Relaxed structures: Ca(001) on Mo2C(111) (ζ-Fe2N structure)

The metal film is strained to fit the substrate, and the learned potential PET-MAD placed it. DFT then relaxed the substrate's upper half and the film's two nearest planes, with the rest of the film rigid.

The strained film alone (40 Ca atoms), relaxed in r2SCAN+rVV10:
40
Lattice="-3.1715 6.9775 0 -17.8877 -6.9775 0 0 0 29.9958" pbc="T T F"
Ca -16.137 -4.95 15.983
Ca -12.492 -3.694 15.972
Ca -8.989 -2.16 15.966
Ca -17.987 -1.606 15.97
Ca -5.405 -0.804 15.962
Ca -14.365 -0.337 15.98
Ca -1.766 0.465 15.955
Ca -10.823 1.196 15.964
Ca -7.236 2.56 15.975
Ca -3.636 3.823 15.962
Ca -16.82 0.831 18.744
Ca -9.69 3.667 18.745
Ca -6.1 5.003 18.719
Ca -18.768 -4.074 18.768
Ca -15.223 -2.661 18.776
Ca -11.657 -1.255 18.761
Ca -20.408 -0.6 18.756
Ca -8.1 0.18 18.77
Ca -4.5 1.529 18.772
Ca -13.246 2.232 18.755
Ca -16.232 -5.091 21.614
Ca -12.654 -3.695 21.614
Ca -9.077 -2.3 21.614
Ca -17.818 -1.602 21.614
Ca -5.499 -0.904 21.614
Ca -14.24 -0.207 21.614
Ca -1.922 0.491 21.614
Ca -10.662 1.189 21.614
Ca -7.085 2.584 21.614
Ca -3.507 3.98 21.614
Ca -18.813 -4.044 24.388
Ca -15.236 -2.649 24.388
Ca -11.658 -1.253 24.388
Ca -20.399 -0.556 24.388
Ca -8.081 0.142 24.388
Ca -16.822 0.84 24.388
Ca -4.503 1.538 24.388
Ca -13.244 2.235 24.388
Ca -9.667 3.631 24.388
Ca -6.089 5.026 24.388

The substrate's slab alone (36 C and 72 Mo atoms), relaxed in r2SCAN+rVV10:
108
Lattice="-3.1715 6.9775 0 -17.8877 -6.9775 0 0 0 29.9958" pbc="T T F"
Mo -18.311 0.836 5.5
Mo -11.291 0.836 5.5
Mo -4.271 0.836 5.5
C -13.7 -4.876 6.064
C -15.313 -1.649 6.086
C -8.293 -1.649 6.086
Mo -15.506 0.463 6.064
Mo -8.486 0.463 6.064
Mo -1.466 0.463 6.064
C -9.851 2.102 6.064
C -2.832 2.102 6.064
C -4.445 5.329 6.086
Mo -20.301 -1.49 6.278
Mo -13.281 -1.49 6.278
Mo -6.262 -1.49 6.278
Mo -17.339 -1.716 6.609
Mo -10.319 -1.716 6.609
Mo -6.471 5.262 6.609
C -17.28 -3.76 6.891
C -10.26 -3.76 6.891
Mo -15.2 -3.595 6.911
C -6.412 3.217 6.891
Mo -11.352 3.382 6.911
Mo -4.332 3.382 6.911
C -18.816 -0.235 7.039
C -11.796 -0.235 7.039
C -4.777 -0.235 7.039
Mo -12.305 -3.834 7.264
Mo -8.456 3.144 7.264
Mo -1.437 3.144 7.264
Mo -17.16 -5.774 7.472
Mo -13.312 1.204 7.472
Mo -6.292 1.203 7.472
Mo -17.332 0.91 8.03
Mo -10.313 0.91 8.03
Mo -3.293 0.91 8.03
Mo -15.2 -0.946 8.271
Mo -8.18 -0.946 8.271
Mo -4.332 6.031 8.271
Mo -19.321 -1.238 8.809
Mo -12.301 -1.238 8.809
Mo -5.282 -1.238 8.809
Mo -17.11 -3.169 9.06
Mo -10.09 -3.168 9.06
Mo -6.242 3.809 9.06
C -17.602 -6.785 9.286
C -19.188 -3.296 9.286
C -12.168 -3.296 9.286
C -13.754 0.193 9.286
C -6.734 0.193 9.286
C -8.32 3.682 9.286
Mo -14.247 -3.429 9.51
Mo -10.399 3.549 9.51
Mo -3.379 3.549 9.51
Mo -15.153 1.665 9.884
Mo -8.133 1.665 9.884
Mo -1.113 1.665 9.884
C -14.076 -5.448 10.081
C -15.7 -2.022 10.083
C -8.681 -2.022 10.084
C -10.228 1.529 10.081
C -3.208 1.53 10.081
C -4.832 4.955 10.083
Mo -16.168 -5.611 10.324
Mo -12.32 1.367 10.324
Mo -5.3 1.367 10.324
Mo -17.114 -0.534 10.541
Mo -10.094 -0.534 10.541
Mo -3.075 -0.534 10.541
Mo -14.238 -0.85 11.069
Mo -7.218 -0.85 11.069
Mo -3.37 6.127 11.069
Mo -19.12 -2.684 11.32
Mo -12.101 -2.684 11.32
Mo -8.253 4.294 11.32
Mo -16.123 -2.996 11.906
Mo -9.104 -2.996 11.906
Mo -5.255 3.981 11.906
Mo -13.953 -4.928 12.105
Mo -10.105 2.05 12.105
Mo -3.085 2.05 12.105
C -17.637 -1.543 12.305
C -10.617 -1.543 12.305
C -6.769 5.434 12.305
Mo -18.081 -5.166 12.449
Mo -14.233 1.811 12.449
Mo -7.213 1.811 12.449
C -15.996 -5.005 12.482
C -12.147 1.973 12.482
C -5.128 1.973 12.482
Mo -19.115 -0.072 12.75
Mo -12.095 -0.072 12.75
Mo -5.076 -0.072 12.75
Mo -16.154 -0.295 13.078
Mo -9.134 -0.295 13.078
Mo -2.114 -0.295 13.078
C -12.552 -3.868 13.29
Mo -13.931 -2.246 13.287
Mo -6.911 -2.246 13.287
C -14.123 -0.139 13.262
C -7.104 -0.139 13.262
C -8.704 3.109 13.29
C -1.684 3.109 13.29
Mo -3.063 4.732 13.287
C -3.255 6.838 13.262
Mo -18.13 -2.608 13.854
Mo -11.11 -2.608 13.854
Mo -7.262 4.369 13.854

The strained film alone (40 Ca atoms), relaxed in r2SCAN+rVV10:
40
Lattice="-3.1715 6.9775 0 -17.8877 -6.9775 0 0 0 29.9958" pbc="T T F"
Ca -16.357 -5.845 15.981
Ca -12.78 -4.45 15.981
Ca -9.202 -3.054 15.981
Ca -17.943 -2.357 15.981
Ca -5.625 -1.659 15.981
Ca -14.365 -0.961 15.981
Ca -2.047 -0.263 15.981
Ca -10.788 0.434 15.981
Ca -7.21 1.83 15.981
Ca -3.633 3.225 15.981
Ca -15.362 -3.398 18.786
Ca -11.785 -2.003 18.786
Ca -8.207 -0.607 18.786
Ca -16.948 0.09 18.786
Ca -4.629 0.788 18.786
Ca -13.37 1.486 18.786
Ca -1.052 2.184 18.786
Ca -9.793 2.881 18.786
Ca -6.215 4.277 18.786
Ca -2.638 5.672 18.786
Ca -16.357 -5.839 21.671
Ca -12.779 -4.444 21.671
Ca -9.202 -3.048 21.671
Ca -17.943 -2.351 21.671
Ca -5.624 -1.653 21.671
Ca -14.365 -0.955 21.671
Ca -2.047 -0.257 21.671
Ca -10.787 0.44 21.671
Ca -7.21 1.836 21.671
Ca -3.632 3.231 21.671
Ca -15.361 -3.397 24.445
Ca -11.783 -2.002 24.445
Ca -8.206 -0.606 24.445
Ca -16.947 0.092 24.445
Ca -4.628 0.789 24.445
Ca -13.369 1.487 24.445
Ca -1.051 2.185 24.445
Ca -9.791 2.882 24.445
Ca -6.214 4.278 24.445
Ca -2.636 5.673 24.445
